Relaxed structures from a DFT study of gaseous Ge2H4; name: digermene

They can include metastable forms and fragments. An ion may have rearranged or come apart. Learned potentials proposed many of the starting structures.

The neutral form of the molecule with SMILES [GeH2]=[GeH2] (2 Ge and 4 H atoms, singlet), relaxed in ωB97X-D3(BJ):
6
pbc="F F F"
Ge 1.086 0.007 0.256
Ge -1.085 -0.005 -0.253
H 1.86 1.32 0.108
H 1.937 -1.179 -0.205
H -1.947 1.178 0.197
H -1.852 -1.321 -0.104

The cation of the molecule with SMILES [GeH2]=[GeH2] (2 Ge and 4 H atoms, charge +1, doublet), relaxed in ωB97X-D3(BJ):
6
pbc="F F F"
Ge 1.149 0.011 -0.003
Ge -1.149 -0.014 0.001
H 1.884 1.325 0.165
H 1.922 -1.282 -0.172
H -1.911 1.283 0.175
H -1.894 -1.323 -0.166

The anion of the molecule with SMILES [GeH2]=[GeH2] (2 Ge and 4 H atoms, charge -1, doublet), relaxed in ωB97X-D3(BJ):
6
pbc="F F F"
Ge 1.1 -0.012 0.514
Ge -1.101 0.016 -0.514
H 1.827 1.277 -0.051
H 1.915 -1.094 -0.307
H -1.919 1.091 0.312
H -1.822 -1.278 0.046
